Relaxed structures from a DFT study of Zr at the Σ5 (001) twist grain boundary in fcc Rh

They can include metastable forms and reference structures, such as a clean host or a free molecule. Learned potentials proposed many of the starting structures, and made any amorphous part.

A slab (Rh149Zr), relaxed in r2SCAN with the first 20 atoms held:
150
Lattice="6.0093 6.0093 0 -6.0093 6.0093 0 0 0 39.71" pbc="T T F"
Rh 0.605 3.029 19.661
Rh -1.831 4.188 19.656
Rh 4.178 4.187 19.656
Rh -4.195 5.39 19.652
Rh 1.814 5.39 19.652
Rh -3.036 7.826 19.664
Rh 2.973 7.825 19.664
Rh 0.605 9.038 19.661
Rh -0.605 6.606 19.913
Rh 5.404 6.606 19.913
Rh -3.582 3.59 21.702
Rh 2.427 3.589 21.702
Rh -1.147 4.804 21.945
Rh -2.357 7.175 21.948
Rh 3.652 7.175 21.948
Rh -1.147 10.813 21.945
Rh 0.012 2.368 21.956
Rh -4.791 6.016 21.954
Rh 1.218 6.016 21.954
Rh 0.012 8.377 21.956
Rh 1.191 1.201 6.488
Rh -1.212 2.403 6.488
Rh 2.393 3.605 6.488
Rh -0.01 4.807 6.488
Rh -2.414 6.009 6.488
Rh 3.596 6.009 6.488
Rh 1.191 7.211 6.488
Rh -1.212 8.412 6.488
Rh 2.393 9.614 6.488
Rh -0.01 10.816 6.488
Rh 0.591 3.004 8.309
Rh -1.813 4.206 8.309
Rh 4.196 4.206 8.309
Rh -4.217 5.408 8.31
Rh 1.792 5.408 8.31
Rh -0.611 6.61 8.31
Rh 5.398 6.61 8.31
Rh -3.015 7.812 8.31
Rh 2.995 7.812 8.31
Rh 0.591 9.013 8.309
Rh 1.191 1.2 10.217
Rh -1.211 2.403 10.217
Rh 2.393 3.605 10.215
Rh -0.011 4.807 10.217
Rh -2.413 6.01 10.217
Rh 3.596 6.01 10.217
Rh 1.191 7.21 10.217
Rh -1.211 8.413 10.217
Rh 2.393 9.614 10.215
Rh -0.011 10.816 10.217
Rh 0.59 3.004 12.125
Rh -1.812 4.206 12.125
Rh 4.197 4.206 12.125
Rh -4.217 5.409 12.125
Rh 1.792 5.409 12.125
Rh -0.611 6.61 12.129
Rh 5.398 6.61 12.129
Rh -3.015 7.811 12.125
Rh 2.995 7.811 12.125
Rh 0.59 9.013 12.125
Rh 1.192 1.207 14.024
Rh -1.218 2.403 14.024
Rh 2.393 3.605 14.021
Rh -0.004 4.808 14.024
Rh -2.414 6.002 14.024
Rh 3.595 6.002 14.024
Rh 1.192 7.217 14.023
Rh -1.218 8.412 14.024
Rh 2.393 9.614 14.021
Rh -0.004 10.817 14.024
Rh 0.582 3.001 15.923
Rh -1.805 4.207 15.922
Rh 4.204 4.207 15.921
Rh -4.219 5.416 15.923
Rh 1.791 5.416 15.923
Rh -0.612 6.61 15.921
Rh 5.398 6.61 15.922
Rh -3.013 7.804 15.923
Rh 2.997 7.804 15.923
Rh 0.582 9.011 15.922
Rh 1.179 1.198 17.841
Rh -1.208 2.391 17.84
Rh 2.393 3.603 17.8
Rh -0.014 4.819 17.837
Rh -2.4 6.013 17.838
Rh 3.609 6.013 17.838
Rh 1.179 7.207 17.841
Rh -1.208 8.4 17.839
Rh 2.392 9.613 17.8
Rh -0.014 10.829 17.837
Rh -0.569 0.585 23.809
Rh -1.785 2.992 23.768
Rh 0.646 4.186 23.772
Rh -2.978 5.377 23.77
Rh 3.034 5.382 23.771
Rh -0.571 6.59 23.81
Rh -4.169 7.807 23.774
Rh 1.836 7.81 23.775
Rh -1.785 9.002 23.768
Rh 0.641 10.197 23.771
Rh 0.035 2.397 25.686
Rh -3.577 3.588 25.686
Rh 2.436 3.59 25.686
Rh -1.173 4.782 25.685
Rh -4.769 5.99 25.682
Rh 1.241 5.99 25.685
Rh -2.378 7.193 25.687
Rh 3.629 7.197 25.686
Rh 0.031 8.403 25.686
Rh -1.175 10.795 25.686
Rh -0.569 0.588 27.584
Rh -1.772 2.982 27.581
Rh 0.635 4.196 27.587
Rh -2.969 5.389 27.582
Rh 3.041 5.395 27.588
Rh -0.57 6.591 27.591
Rh -4.178 7.795 27.581
Rh 1.825 7.796 27.587
Rh -1.772 8.992 27.58
Rh 0.629 10.207 27.581
Rh 0.02 2.372 29.477
Rh -3.564 3.604 29.473
Rh 2.429 3.595 29.492
Rh -1.165 4.796 29.496
Rh -4.776 5.993 29.491
Rh 1.234 5.993 29.51
Rh -2.39 7.205 29.477
Rh 3.629 7.189 29.497
Rh 0.036 8.391 29.497
Rh -1.155 10.79 29.476
Rh -0.567 0.599 31.391
Rh -1.772 2.99 31.379
Rh 0.645 4.204 31.417
Rh -2.978 5.378 31.389
Rh 3.019 5.405 31.42
Rh -0.555 6.581 31.421
Rh -4.161 7.793 31.391
Rh 1.821 7.78 31.418
Rh -1.772 8.999 31.377
Rh 0.618 10.201 31.39
Rh 0.062 2.414 33.229
Rh 2.456 3.566 33.237
Rh -1.195 4.77 33.236
Rh 4.813 4.822 33.23
Rh -4.777 5.993 33.198
Rh -2.346 7.165 33.23
Rh 3.661 7.218 33.236
Rh 0.009 8.42 33.237
Rh 2.403 9.572 33.229
Zr 1.232 5.994 33.491
